Relaxed point defects in NaTe12Ga3Mg6Li2 (P1)

Each is one defect in a periodic cell, named by the atoms that it adds and removes. Nearby atoms may have rearranged, and its site needn't be the most stable one. Unless it was free, the lattice is the bulk crystal's, which may come from another functional.

Na in place of one Te atom (Ga9Li6Mg18Na4Te35, charge +2, atomic moments summing to 0.2 μB), relaxed in r2SCAN+rVV10:
72
Lattice="-0.0427 -13.2042 0.082 -11.4828 6.5652 -0.0212 3.8392 -6.4973 -14.986" pbc="T T T"
Na -2.525 -4.131 -14.888
Na -6.187 -10.884 -14.704
Na 1.221 -10.545 -14.739
Te -3.674 -6.514 -13.152
Te 0.111 -13.094 -13.11
Te -7.55 0 -13.117
Te -0.067 -4.471 -13.011
Te -7.712 -4.421 -12.903
Te -7.759 -8.698 -12.682
Te -3.883 -2.03 -12.675
Te -3.879 -11.041 -12.54
Te -0.099 -8.722 -12.407
Mg -1.126 -15.281 -11.851
Ga 2.433 -13.01 -11.885
Mg -5.058 -8.517 -11.851
Mg -5.101 -4.475 -11.871
Mg 2.449 -17.685 -11.838
Ga -1.397 -6.413 -11.835
Ga -5.354 -13.121 -11.721
Mg 2.683 -8.672 -11.708
Mg -1.195 -11.226 -11.543
Mg -7.773 -8.73 -9.694
Mg -3.714 -2.026 -9.723
Mg -4.004 -10.755 -9.567
Mg -0.073 -8.616 -9.443
Te 2.109 -13.076 -9.271
Te -1.684 -6.387 -9.231
Te -5.372 0.129 -9.16
Te -8.869 2.055 -9.18
Te -1.127 -14.94 -9.142
Te -5.139 -8.319 -9.107
Te -5.062 -4.328 -9.087
Te -8.855 -1.881 -8.985
Te -1.387 -10.948 -8.75
Mg -7.784 -4.387 -8.706
Mg -0.087 -4.204 -8.665
Li -6.427 -1.841 -7.222
Li -4.68 -8.699 -6.482
Li -1.267 -1.906 -6.472
Li -8.567 -6.856 -6.393
Li -1.062 -6.543 -6.376
Mg -8.923 2.189 -6.371
Mg -4.753 -4.331 -6.285
Li -9.278 -2.525 -6.291
Mg -1.513 -11.219 -5.915
Te -7.463 -4.444 -5.774
Te -0.07 -4.183 -5.734
Te -3.853 -1.744 -5.736
Na -5.315 1.083 -5.675
Te 0.305 -13.189 -5.466
Te -7.167 -9.078 -5.525
Te -8.017 -0.244 -5.509
Te -0.262 -8.857 -5.374
Te -3.564 -6.581 -5.441
Ga -3.736 -2.053 -3.16
Ga -7.46 -8.854 -2.961
Mg -7.614 -4.393 -3.029
Mg 0.013 -4.36 -2.994
Ga -7.652 0.009 -2.985
Ga 0.188 -13.194 -2.918
Mg -3.576 -10.836 -2.896
Ga -3.625 -6.478 -2.892
Ga 0.068 -8.761 -2.839
Te -5.094 0.061 -2.107
Te -4.861 -4.23 -2.007
Te -1.313 -1.997 -1.987
Te -8.82 -6.761 -1.888
Te -8.73 2.25 -1.949
Te -5.01 -8.602 -1.833
Te -8.928 -2.102 -1.835
Te -0.969 -11.011 -1.747
Te -1.22 -6.642 -1.72

Na in place of one Ga atom (Ga8Li6Mg18Na4Te36, charge -2), relaxed in r2SCAN+rVV10:
72
Lattice="-0.0427 -13.2042 0.082 -11.4828 6.5652 -0.0212 3.8392 -6.4973 -14.986" pbc="T T T"
Na -6.416 -10.807 -14.878
Na -2.663 -4.112 -14.945
Na 1.245 -10.705 -14.847
Te -7.553 0.02 -13.153
Te 0.12 -13.098 -13.074
Te -3.719 -6.588 -13.144
Te -0.09 -4.451 -13.074
Te -7.699 -4.447 -12.994
Te -3.886 -11.069 -12.927
Te -7.741 -8.674 -12.917
Te -3.882 -2.104 -12.654
Te -0.051 -8.691 -12.596
Mg 2.493 -17.566 -11.941
Ga 2.505 -13.083 -11.946
Ga -5.262 -13.046 -11.884
Mg -5.111 -8.735 -11.902
Ga -1.398 -6.432 -11.935
Mg -5.143 -4.558 -11.859
Mg -1.133 -15.287 -11.848
Mg -1.333 -11.114 -11.764
Mg 2.726 -8.692 -11.809
Mg -3.755 -2.11 -9.671
Mg 0.066 -8.676 -9.613
Te 2.36 -13.144 -9.355
Te -1.535 -6.461 -9.32
Te -5.328 0.121 -9.349
Te -8.844 2.037 -9.312
Te -4.899 -8.468 -9.209
Te -1.133 -15.015 -9.116
Te -4.987 -4.486 -9.089
Te -8.752 -1.901 -9.113
Te -1.114 -11.076 -9.006
Mg -7.583 -8.787 -8.724
Mg -0.015 -4.256 -8.66
Mg -3.837 -10.888 -8.587
Mg -7.7 -4.36 -8.59
Li -5.142 -8.775 -6.429
Li -9.155 -6.661 -6.399
Li -1.345 -6.683 -6.393
Li -8.989 -2.262 -6.376
Li -1.298 -2.169 -6.437
Li -5.226 -0.148 -6.425
Mg -8.861 2.073 -6.435
Mg -1.318 -11.058 -6.156
Mg -5.047 -4.554 -6.231
Te -7.712 -8.778 -5.937
Te -0.053 -4.446 -5.8
Te -4.006 -11.092 -5.703
Te -7.728 -4.517 -5.711
Te -3.812 -2.218 -5.59
Te -0.004 -8.781 -5.481
Te -7.683 -0.17 -5.482
Te -3.778 -6.774 -5.375
Te -0.077 -13.297 -5.323
Na -7.541 -8.7 -3.025
Mg 0.047 -4.325 -3.03
Ga -3.832 -2.188 -3.015
Mg -3.947 -10.921 -2.932
Ga -0.012 -8.747 -2.905
Mg -7.782 -4.458 -2.943
Ga -7.726 0.027 -2.927
Ga -0.003 -13.058 -2.777
Ga -3.725 -6.655 -2.808
Te -4.991 -4.377 -1.922
Te -9.014 -2.13 -1.878
Te -1.38 -2.041 -1.899
Te -5.197 -0.111 -1.927
Te -8.9 2.082 -1.866
Te -1.278 -10.897 -1.842
Te -1.233 -6.582 -1.837
Te -9.145 -6.543 -1.677
Te -4.88 -8.669 -1.599

Li in place of one Te atom (Ga9Li7Mg18Na3Te35, charge +1), loosely relaxed in r2SCAN+rVV10:
72
Lattice="-0.0427 -13.2042 0.082 -11.4828 6.5652 -0.0212 3.8392 -6.4973 -14.986" pbc="T T T"
Na -2.482 -4.18 -14.885
Na -6.45 -10.8 -14.764
Na 1.314 -10.804 -14.716
Te -3.619 -6.595 -13.128
Te -7.459 -0.017 -13.095
Te 0.172 -13.213 -13.05
Te -3.807 -11.132 -12.964
Te 0.074 -4.512 -12.987
Te -7.612 -4.544 -12.943
Te -0.007 -8.739 -12.59
Te -3.776 -2.183 -12.615
Te -7.666 -8.787 -12.529
Ga -5.145 -13.115 -11.874
Mg -4.865 -8.775 -11.855
Mg 2.78 -8.755 -11.851
Ga -1.309 -6.452 -11.906
Mg -1.041 -15.379 -11.76
Ga 2.503 -13.08 -11.847
Mg -1.275 -11.195 -11.771
Mg -5.062 -4.599 -11.783
Mg 2.552 -17.781 -11.655
Mg 0.073 -8.668 -9.659
Mg -3.603 -2.195 -9.658
Mg -7.471 -8.717 -9.566
Te -5.084 0.089 -9.353
Te -9.114 -6.542 -9.258
Te -1.447 -6.435 -9.286
Te -4.808 -8.396 -9.135
Te -8.742 -1.933 -9.133
Te -1.001 -15.025 -9.04
Te -1.049 -11.063 -9.007
Te -4.92 -4.498 -8.987
Te -8.714 2.146 -8.964
Mg -3.765 -10.836 -8.585
Mg -7.632 -4.347 -8.552
Mg 0.045 -4.267 -8.501
Li -7.326 0.044 -7.831
Li -5.203 -8.828 -6.446
Li -9.069 -6.732 -6.373
Li -1.476 -6.708 -6.405
Li -9.318 -2.265 -6.38
Li -1.513 -2.191 -6.446
Mg -1.323 -11.322 -6.239
Mg -5.197 -4.463 -6.179
Mg -9.045 2.157 -6.004
Te -4.056 -11.208 -5.758
Te -7.877 -4.452 -5.67
Te -0.291 -4.45 -5.641
Te -7.669 -8.786 -5.475
Te -4.017 -2.067 -5.459
Te -0.023 -13.477 -5.334
Te -0.397 -8.894 -5.25
Te -3.915 -6.72 -5.281
Te -8.066 -0.217 -5.22
Li -5.493 0.083 -4.677
Mg -3.049 -9.507 -3.87
Ga -3.385 -2.692 -3.121
Ga -7.664 -8.747 -2.908
Mg 0.081 -4.415 -2.893
Mg -7.805 -4.289 -2.92
Ga 0.045 -13.066 -2.826
Ga 0.06 -8.841 -2.682
Ga -3.821 -6.532 -2.698
Ga -7.25 0.049 -2.49
Te -5.116 -8.712 -1.875
Te -1.3 -10.976 -1.793
Te -8.979 -6.635 -1.77
Te -4.98 -4.298 -1.78
Te -1.288 -2.06 -1.763
Te -8.835 2.416 -1.792
Te -1.32 -6.672 -1.701
Te -9.051 -2.077 -1.651

Li in place of one Te atom (Ga9Li7Mg18Na3Te35, charge +3), relaxed in r2SCAN+rVV10:
72
Lattice="-0.0427 -13.2042 0.082 -11.4828 6.5652 -0.0212 3.8392 -6.4973 -14.986" pbc="T T T"
Na -2.532 -4.042 -14.729
Na -6.481 -10.838 -14.648
Na 1.307 -10.703 -14.601
Te 0.103 -13.175 -13.067
Te -3.69 -6.541 -13.122
Te -7.539 -0.026 -13.107
Te -0.029 -4.446 -12.954
Te -3.93 -11.098 -12.847
Te -7.703 -4.475 -12.761
Te -7.71 -8.708 -12.586
Te -3.865 -2.106 -12.575
Te -0.083 -8.673 -12.547
Ga -1.392 -6.402 -11.869
Mg 2.498 -17.7 -11.78
Ga -5.29 -13.088 -11.763
Ga 2.4 -13.076 -11.806
Mg -1.336 -11.152 -11.796
Mg -4.937 -8.69 -11.803
Mg -5.092 -4.549 -11.754
Mg -1.112 -15.302 -11.72
Mg 2.668 -8.658 -11.742
Mg -3.684 -2.042 -9.664
Mg -7.588 -8.791 -9.605
Mg -0.069 -8.615 -9.618
Te -1.652 -6.394 -9.251
Te 2.181 -13.237 -9.193
Te -5.314 0.14 -9.229
Te -4.954 -8.339 -9.086
Te -8.762 2.011 -9.11
Te -1.106 -15.021 -8.987
Te -1.148 -11.047 -9.035
Te -8.877 -1.87 -9.022
Te -5.114 -4.309 -8.94
Mg -7.885 -4.409 -8.819
Mg 0.014 -4.287 -8.668
Mg -3.866 -10.804 -8.635
Li -6.388 -1.953 -7.562
Li -5.024 -8.76 -6.401
Li -1.197 -6.749 -6.436
Li -1.294 -2.314 -6.396
Mg -8.828 2.416 -6.354
Mg -1.29 -11.403 -6.294
Li -8.967 -6.465 -6.325
Li -9.299 -2.025 -6.305
Mg -5.102 -4.669 -6.177
Te -3.989 -11.195 -5.758
Te 0.032 -4.533 -5.653
Te -7.735 -4.169 -5.7
Te -7.513 -8.56 -5.543
Te -3.825 -2.23 -5.496
Te -7.651 0.041 -5.459
Te 0.089 -13.494 -5.334
Te -0.294 -8.987 -5.228
Te -3.631 -6.733 -5.209
Li -5.098 -0.015 -4.665
Mg -3.008 -9.528 -3.859
Ga -3.329 -2.802 -3.105
Ga -8.453 0.137 -3.103
Ga -7.548 -8.652 -3.001
Mg -7.714 -4.36 -2.975
Mg -0.033 -4.395 -2.92
Ga 0.097 -13.071 -2.838
Ga -0.007 -8.842 -2.668
Ga -3.757 -6.558 -2.628
Te -5.082 -8.743 -1.855
Te -8.803 2.388 -1.864
Te -1.237 -10.996 -1.734
Te -8.927 -6.657 -1.741
Te -4.952 -4.338 -1.739
Te -1.262 -2.068 -1.75
Te -9.01 -2.013 -1.72
Te -1.269 -6.68 -1.601

Li in place of one Te atom (Ga9Li7Mg18Na3Te35, charge -1), relaxed in r2SCAN+rVV10:
72
Lattice="-0.0427 -13.2042 0.082 -11.4828 6.5652 -0.0212 3.8392 -6.4973 -14.986" pbc="T T T"
Na -6.618 -10.792 -14.895
Te 0.108 -13.159 -13.167
Te -7.498 0.022 -13.16
Te -3.625 -6.61 -13.143
Te -7.734 -4.481 -13.129
Te -3.786 -2.075 -13.051
Te -3.903 -11.066 -12.998
Te 0.045 -4.477 -13.001
Te -0.083 -8.687 -12.707
Te -7.711 -8.739 -12.581
Mg -5.102 -4.36 -12.137
Ga -5.134 -13.197 -11.982
Ga 2.436 -13.024 -11.969
Mg -1.229 -15.331 -11.875
Mg -1.338 -11.145 -11.879
Mg 2.716 -8.719 -11.916
Ga -1.308 -6.411 -11.882
Mg -4.945 -8.75 -11.825
Mg 2.559 -17.762 -11.652
Mg -7.561 -8.64 -9.596
Mg 0.041 -8.683 -9.463
Te -5.196 0.006 -9.457
Te 2.303 -12.994 -9.361
Te -5.007 -4.512 -9.377
Te -1.444 -6.389 -9.286
Te -1 -15.071 -9.173
Te -8.766 -1.781 -9.21
Te -1.184 -11.082 -9.123
Te -4.873 -8.411 -9.109
Te -8.591 2.137 -8.999
Mg -3.631 -2.188 -8.785
Mg -7.669 -4.228 -8.71
Mg -3.902 -10.918 -8.615
Mg 0.181 -4.243 -8.552
Li -9.043 -6.789 -6.487
Mg -5.018 -4.774 -6.533
Li -5.362 -0.405 -6.51
Li -5.291 -8.961 -6.446
Li -1.16 -2.262 -6.446
Li -8.876 -2.19 -6.373
Mg -1.317 -11.125 -6.293
Li -1.401 -6.693 -6.336
Mg -8.712 1.868 -6.06
Te -7.67 -4.59 -5.877
Te -3.735 -2.47 -5.939
Te -4.025 -11.314 -5.766
Te 0.042 -4.561 -5.719
Te -0.002 -8.826 -5.573
Te 0 -13.309 -5.485
Te -7.733 -8.856 -5.455
Te -3.838 -6.965 -5.244
Te -7.531 -0.317 -5.026
Mg -3.546 -9.584 -3.713
Ga -4.16 -1.358 -3.311
Mg -7.82 -4.256 -3.108
Ga -0.064 -8.741 -2.972
Mg -0.021 -4.15 -2.966
Ga -0.096 -13.106 -2.934
Ga -7.806 -8.703 -2.878
Ga -3.932 -6.329 -2.707
Ga -7.183 -0.092 -2.347
Te -1.445 -10.834 -2.053
Te -5.107 -4.014 -2.1
Te -1.447 -1.906 -2.019
Te -9.088 -6.522 -1.918
Te -1.372 -6.544 -1.859
Te -5.302 -8.499 -1.763
Te -9.223 -2.148 -1.779
Te -8.882 2.401 -1.837
Li -6.032 -1.824 -0.147
Na -6.278 2.213 -0.101
Na -2.617 -4.146 -0.022

Li in place of one Te atom (Ga9Li7Mg18Na3Te35, charge +2, atomic moments summing to 0.5 μB), relaxed in r2SCAN+rVV10:
72
Lattice="-0.0427 -13.2042 0.082 -11.4828 6.5652 -0.0212 3.8392 -6.4973 -14.986" pbc="T T T"
Na -2.56 -4.068 -14.79
Na -6.43 -10.814 -14.732
Na 1.319 -10.736 -14.641
Te 0.104 -13.174 -13.051
Te -3.688 -6.539 -13.099
Te -7.527 -0.008 -13.139
Te -0.038 -4.441 -12.974
Te -3.916 -11.089 -12.852
Te -7.695 -4.463 -12.776
Te -7.696 -8.692 -12.597
Te -0.084 -8.672 -12.56
Te -3.855 -2.104 -12.575
Ga -1.385 -6.393 -11.862
Mg 2.501 -17.684 -11.816
Ga -5.281 -13.079 -11.783
Ga 2.413 -13.064 -11.812
Mg -1.333 -11.148 -11.787
Mg -4.929 -8.693 -11.793
Mg 2.673 -8.642 -11.77
Mg -1.109 -15.309 -11.709
Mg -5.088 -4.541 -11.744
Mg -3.699 -2.031 -9.66
Mg -7.595 -8.765 -9.605
Mg -0.074 -8.619 -9.629
Te -5.333 0.149 -9.252
Te 2.174 -13.208 -9.2
Te -1.637 -6.388 -9.244
Te -8.77 2.039 -9.156
Te -4.956 -8.344 -9.073
Te -8.889 -1.854 -9.052
Te -1.118 -15.03 -8.975
Te -1.164 -11.043 -9.024
Te -5.122 -4.297 -8.935
Mg -7.889 -4.381 -8.793
Mg -3.881 -10.814 -8.598
Mg 0.028 -4.283 -8.612
Li -6.453 -1.864 -7.49
Li -5.03 -8.776 -6.372
Li -1.18 -6.729 -6.393
Li -1.267 -2.318 -6.366
Mg -8.697 2.296 -6.368
Mg -1.265 -11.354 -6.266
Li -8.96 -6.493 -6.329
Li -9.278 -1.948 -6.301
Mg -5.121 -4.641 -6.158
Te -3.976 -11.215 -5.739
Te 0.121 -4.532 -5.657
Te -7.768 -4.174 -5.72
Te -7.524 -8.582 -5.553
Te -3.809 -2.222 -5.482
Te -7.526 -0.008 -5.437
Te 0.086 -13.475 -5.331
Te -0.277 -8.969 -5.159
Te -3.631 -6.717 -5.239
Li -5.072 -0.006 -4.499
Mg -2.985 -9.531 -3.848
Ga -9.071 0.125 -3.364
Ga -3.298 -2.822 -3.106
Ga -7.583 -8.693 -2.999
Mg -7.769 -4.318 -2.979
Mg 0.092 -4.45 -2.886
Ga 0.104 -13.086 -2.821
Ga 0.02 -8.918 -2.569
Ga -3.736 -6.566 -2.646
Te -5.072 -8.735 -1.894
Te -8.742 2.434 -1.875
Te -8.909 -6.632 -1.769
Te -4.947 -4.351 -1.77
Te -1.23 -2.105 -1.762
Te -1.305 -11.063 -1.73
Te -9.009 -2.079 -1.696
Te -1.268 -6.698 -1.594

Li in place of one Ga atom (Ga8Li7Mg18Na3Te36, charge -2), relaxed in r2SCAN+rVV10:
72
Lattice="-0.0427 -13.2042 0.082 -11.4828 6.5652 -0.0212 3.8392 -6.4973 -14.986" pbc="T T T"
Na -6.372 -10.897 -14.915
Na 1.244 -10.747 -14.851
Na -2.646 -4.094 -14.95
Te 0.127 -13.128 -13.071
Te -3.715 -6.592 -13.138
Te -0.056 -4.458 -13.059
Te -7.553 0.03 -13.141
Te -7.701 -4.479 -12.985
Te -3.894 -11.062 -12.918
Te -7.732 -8.692 -12.923
Te -3.873 -2.105 -12.657
Te -0.053 -8.697 -12.618
Mg 2.52 -17.56 -11.869
Ga -5.256 -13.052 -11.88
Ga 2.512 -13.123 -11.925
Mg -5.121 -8.73 -11.868
Ga -1.388 -6.43 -11.938
Mg -5.138 -4.554 -11.864
Mg -1.129 -15.306 -11.838
Mg -1.328 -11.126 -11.785
Mg 2.722 -8.707 -11.833
Mg -3.741 -2.112 -9.668
Mg 0.064 -8.682 -9.635
Te 2.35 -13.127 -9.324
Te -1.523 -6.46 -9.323
Te -5.317 0.115 -9.349
Te -4.915 -8.448 -9.168
Te -8.798 2.079 -9.226
Te -1.119 -15.029 -9.111
Te -4.988 -4.483 -9.098
Te -8.757 -1.875 -9.141
Te -1.128 -11.074 -9.027
Mg -3.85 -10.878 -8.585
Mg -7.582 -8.734 -8.58
Mg -7.702 -4.333 -8.603
Mg 0.013 -4.265 -8.632
Li -5.125 -8.781 -6.368
Li -1.31 -6.672 -6.407
Li -9.011 -2.235 -6.414
Li -1.316 -2.18 -6.44
Li -5.237 -0.157 -6.435
Li -9.133 -6.647 -6.343
Mg -8.846 2.141 -6.331
Mg -1.32 -11.055 -6.18
Mg -5.057 -4.552 -6.244
Te -7.675 -8.732 -5.753
Te -0.052 -4.432 -5.773
Te -4 -11.114 -5.712
Te -7.734 -4.47 -5.727
Te -3.824 -2.217 -5.592
Te -0.01 -8.784 -5.483
Te -7.691 -0.163 -5.499
Te -0.09 -13.301 -5.357
Te -3.745 -6.751 -5.412
Li -7.636 -8.728 -3.02
Mg -7.779 -4.463 -2.96
Mg 0.044 -4.349 -3.001
Ga -3.832 -2.193 -3.02
Mg -3.971 -10.911 -2.946
Ga -0.01 -8.764 -2.908
Ga -7.707 0.038 -2.947
Ga -0.001 -13.08 -2.811
Ga -3.762 -6.661 -2.846
Te -8.828 2.18 -1.972
Te -4.998 -4.38 -1.933
Te -9.016 -2.117 -1.879
Te -1.38 -2.048 -1.904
Te -5.191 -0.111 -1.931
Te -1.28 -10.906 -1.844
Te -5.107 -8.653 -1.792
Te -9.102 -6.634 -1.779
Te -1.271 -6.621 -1.84

Mg in place of one Te atom (Ga9Li6Mg19Na3Te35, charge +2), loosely relaxed in r2SCAN+rVV10:
72
Lattice="-0.0427 -13.2042 0.082 -11.4828 6.5652 -0.0212 3.8392 -6.4973 -14.986" pbc="T T T"
Na -2.466 -4.133 -14.824
Na -6.369 -10.79 -14.711
Na 1.336 -10.805 -14.683
Te 0.178 -13.221 -13.057
Te -3.637 -6.596 -13.141
Te -7.485 -0.008 -13.084
Te 0.033 -4.509 -12.976
Te -3.84 -11.127 -12.875
Te -7.629 -4.526 -12.921
Te -0.051 -8.745 -12.603
Te -3.809 -2.157 -12.61
Te -7.667 -8.755 -12.542
Mg 2.728 -8.743 -11.861
Ga -1.34 -6.456 -11.895
Mg -1.07 -15.36 -11.766
Ga -5.199 -13.118 -11.818
Ga 2.493 -13.064 -11.829
Mg -1.273 -11.219 -11.781
Mg -4.881 -8.742 -11.817
Mg -5.069 -4.589 -11.806
Mg 2.528 -17.739 -11.714
Mg -0.014 -8.696 -9.684
Mg -3.645 -2.208 -9.669
Mg -7.538 -8.703 -9.587
Te -1.54 -6.477 -9.276
Te -5.177 0.033 -9.282
Te 2.297 -13.104 -9.213
Te -4.887 -8.424 -9.086
Te -8.838 -1.997 -9.143
Te -1.056 -15.023 -9.047
Te -1.135 -11.087 -9.002
Te -4.945 -4.52 -9.006
Te -8.828 2.174 -9.015
Mg -3.849 -10.878 -8.636
Mg -7.645 -4.373 -8.569
Mg -0.072 -4.291 -8.541
Li -7.525 0.05 -7.973
Li -5.132 -8.808 -6.398
Li -1.381 -6.695 -6.375
Li -9.403 -2.339 -6.438
Li -1.417 -2.057 -6.445
Li -8.9 -6.668 -6.341
Mg -1.273 -11.367 -6.247
Mg -5.14 -4.488 -6.214
Mg -9.105 2.313 -6.132
Te -4.029 -11.22 -5.688
Te -7.792 -4.354 -5.644
Te -0.32 -4.374 -5.631
Te -7.581 -8.784 -5.43
Te -3.923 -2.093 -5.413
Te 0.127 -13.431 -5.3
Te -3.844 -6.703 -5.276
Te -8.271 -0.155 -5.326
Te -0.431 -8.922 -5.197
Mg -5.615 0.014 -4.792
Mg -2.984 -9.597 -3.724
Ga -3.314 -2.713 -3.035
Ga -7.586 -8.775 -2.867
Mg 0.127 -4.45 -2.895
Mg -7.725 -4.347 -2.898
Ga 0.136 -13.072 -2.784
Ga -3.741 -6.545 -2.702
Ga 0.131 -8.846 -2.647
Ga -7.296 0.073 -2.583
Te -5.045 -8.711 -1.828
Te -8.769 2.35 -1.779
Te -1.193 -10.989 -1.712
Te -8.899 -6.673 -1.709
Te -1.253 -6.689 -1.667
Te -4.919 -4.329 -1.747
Te -8.944 -2.068 -1.671
Te -1.199 -2.075 -1.73

Mg in place of one Te atom (Ga9Li6Mg19Na3Te35, charge -2), loosely relaxed in r2SCAN+rVV10:
72
Lattice="-0.0427 -13.2042 0.082 -11.4828 6.5652 -0.0212 3.8392 -6.4973 -14.986" pbc="T T T"
Na 1.224 -10.86 -14.928
Na -6.66 -10.729 -14.797
Te 0.134 -13.16 -13.096
Te -3.745 -6.44 -13.141
Te -7.654 -4.534 -13.068
Te 0.025 -4.417 -13.062
Te -3.89 -11.029 -13.036
Te -7.649 0.13 -13.037
Te -0.135 -8.707 -12.708
Te -3.869 -2.049 -12.6
Te -7.797 -8.84 -12.336
Ga -5.275 -12.987 -11.972
Mg 2.656 -8.766 -12.026
Ga -1.379 -6.351 -11.995
Ga 2.458 -13.018 -11.856
Mg -4.942 -8.68 -11.917
Mg -1.087 -15.333 -11.816
Mg -1.354 -11.153 -11.834
Mg -5.163 -4.464 -11.746
Mg 2.33 -4.628 -11.317
Mg -0.04 -8.655 -9.754
Mg -3.667 -1.984 -9.637
Mg -7.401 -8.502 -9.492
Te -1.331 -6.274 -9.393
Te -5.34 0.316 -9.403
Te 2.317 -12.951 -9.271
Te -8.817 -1.902 -9.308
Te -4.675 -8.22 -9.247
Te -0.991 -15.081 -9.095
Te -1.16 -11.061 -9.065
Te -4.937 -4.306 -8.976
Mg 0.532 -4.247 -8.699
Mg -3.835 -10.699 -8.538
Mg -7.635 -4.26 -8.48
Mg -8.104 0.954 -8.512
Te -7.836 -9.542 -7.012
Li -5.321 -8.81 -6.454
Li -1.625 -6.813 -6.524
Li -9.195 -2.376 -6.468
Li -1.232 -2.222 -6.406
Li -5.184 -0.062 -6.317
Mg -1.18 -11.26 -6.173
Mg -5.124 -4.3 -6.062
Li -8.644 -7.141 -6.011
Te -7.758 -0.264 -5.981
Te -0.176 -4.63 -5.908
Te -3.894 -11.038 -5.712
Te -7.824 -4.558 -5.639
Te -0.165 -8.82 -5.528
Te -4.051 -6.704 -5.465
Te -3.724 -2.072 -5.428
Te 0.2 -13.433 -5.283
Mg -8.987 2.028 -5.252
Ga -7.783 -8.182 -3.548
Mg -0.115 -4.336 -3.112
Ga -7.39 -0.096 -3.016
Mg -4.013 -10.933 -2.921
Ga -0.075 -8.824 -2.941
Ga -3.924 -6.584 -2.896
Mg -7.935 -4.315 -2.804
Ga -3.765 -2.055 -2.825
Ga 0 -13.106 -2.722
Te -8.859 2.529 -2.505
Te -1.413 -6.639 -1.96
Te -1.364 -10.911 -1.892
Te -5.342 -8.621 -1.948
Te -5.073 -4.299 -1.916
Te -1.284 -2.109 -1.815
Te -9.271 -2.112 -1.706
Te -9.159 -6.524 -1.532
Te -4.657 -0.004 -1.484
Na -6.626 2.353 -0.179

Mg in place of one Te atom (Ga9Li6Mg19Na3Te35, charge -4), loosely relaxed in r2SCAN+rVV10:
72
Lattice="-0.0427 -13.2042 0.082 -11.4828 6.5652 -0.0212 3.8392 -6.4973 -14.986" pbc="T T T"
Na -2.975 -4.03 -14.974
Te -3.866 -6.574 -13.154
Te -7.581 -0.004 -13.188
Te 0.028 -12.978 -13.023
Te -4.012 -11.106 -12.96
Te -7.879 -8.646 -13.007
Te -0.202 -4.473 -13.037
Te -7.844 -4.412 -12.969
Te -3.999 -2.105 -12.834
Te -0.168 -8.666 -12.567
Mg 2.421 -17.586 -12.076
Mg -1.324 -15.252 -12.004
Mg -5.239 -8.739 -12.004
Ga 2.403 -13.07 -11.875
Ga -1.551 -6.433 -11.912
Mg -5.239 -4.468 -11.905
Ga -5.285 -13.15 -11.828
Mg 2.625 -8.636 -11.769
Mg -1.502 -11.059 -11.711
Mg -0.1 -8.76 -9.572
Te -8.916 1.849 -9.456
Te -1.194 -15.147 -9.289
Te 2.253 -13.255 -9.295
Te -4.987 -8.683 -9.315
Te -1.698 -6.548 -9.278
Te -5.359 -0.059 -9.312
Te -5.188 -4.706 -9.21
Te -1.231 -11.165 -8.982
Mg -7.69 -8.958 -8.986
Te -8.923 -1.974 -9.039
Mg -0.08 -4.368 -8.797
Mg -3.827 -2.353 -8.821
Mg -7.825 -4.425 -8.654
Mg -3.969 -11.049 -8.394
Li -5.916 -6.851 -7.306
Li -0.869 -2.175 -6.579
Mg -8.62 1.76 -6.608
Te -7.544 -8.975 -6.185
Li -1.388 -6.725 -6.237
Li -8.768 -2.23 -6.192
Mg -1.912 -10.896 -6.113
Te -3.456 -2.521 -6.1
Te 0.202 -4.586 -5.933
Te -7.558 -4.705 -5.782
Li -4.324 0.061 -5.797
Te -0.204 -13.037 -5.492
Mg -4.976 -10.056 -5.457
Te 0.01 -8.906 -5.544
Te -7.044 -0.199 -5.486
Te -3.867 -7.261 -5.267
Mg -4.861 -4.617 -5.114
Li -8.985 -6.927 -4.929
Ga -6.607 -8.923 -3.19
Mg 0.063 -4.223 -3.175
Ga -3.99 -1.831 -3.197
Ga -0.009 -8.77 -2.954
Mg -7.777 -4.435 -2.988
Ga -0.112 -13.054 -2.901
Ga -7.488 0.151 -2.916
Mg -4.202 -10.9 -2.694
Ga -3.771 -6.933 -2.601
Te -8.739 2.362 -2.337
Te -4.95 -4.522 -2.249
Te -9.095 -6.706 -2.093
Te -1.166 -6.539 -1.96
Te -8.98 -2.071 -1.981
Te -1.295 -2.047 -2.022
Te -1.307 -10.876 -1.851
Te -5.35 0.164 -1.395
Te -4.557 -8.758 -0.932
Na -10.184 -4.516 -0.088
Na -2.65 -4.141 0.019
